Relaxed crystal structures

Ir2TiGe (Fm-3m), relaxed in r2SCAN:
{"group": "Fm-3m", "cell": {"a": 6.176}, "sites": [["Ti", "4a", 0, 0, 0], ["Ge", "4b", 0.5, 0.5, 0.5], ["Ir", "8c", 0.25, 0.25, 0.25]]}

Ir2ZnGe (Fm-3m), relaxed in PBEsol:
{"group": "Fm-3m", "cell": {"a": 6.025}, "sites": [["Zn", "4a", 0, 0, 0], ["Ge", "4b", 0.5, 0.5, 0.5], ["Ir", "8c", 0.25, 0.25, 0.25]]}

Mg3Ir8Ge4 (Pm-3m), relaxed in r2SCAN:
{"group": "Pm-3m", "cell": {"a": 5.992}, "sites": [["Mg", "3c", 0, 0.5, 0.5], ["Ge", "1b", 0.5, 0.5, 0.5], ["Ge", "3d", 0.5, 0, 0], ["Ir", "8g", 0.2456, 0.2456, 0.2456]]}

Li3Ir8Ge5 (Pm-3m), relaxed in PBEsol:
{"group": "Pm-3m", "cell": {"a": 5.929}, "sites": [["Li", "3c", 0, 0.5, 0.5], ["Ge", "1a", 0, 0, 0], ["Ge", "1b", 0.5, 0.5, 0.5], ["Ge", "3d", 0.5, 0, 0], ["Ir", "8g", 0.2487, 0.2487, 0.2487]]}

Ir2CuGe (Fm-3m), relaxed in PBEsol:
{"group": "Fm-3m", "cell": {"a": 5.959}, "sites": [["Cu", "4a", 0, 0, 0], ["Ge", "4b", 0.5, 0.5, 0.5], ["Ir", "8c", 0.25, 0.25, 0.25]]}

Li2IrGe (F-43m), relaxed in PBEsol:
{"group": "F-43m", "cell": {"a": 5.894}, "sites": [["Ge", "4a", 0, 0, 0], ["Li", "4b", 0.5, 0.5, 0.5], ["Ir", "4c", 0.25, 0.25, 0.25], ["Li", "4d", 0.75, 0.75, 0.75]]}
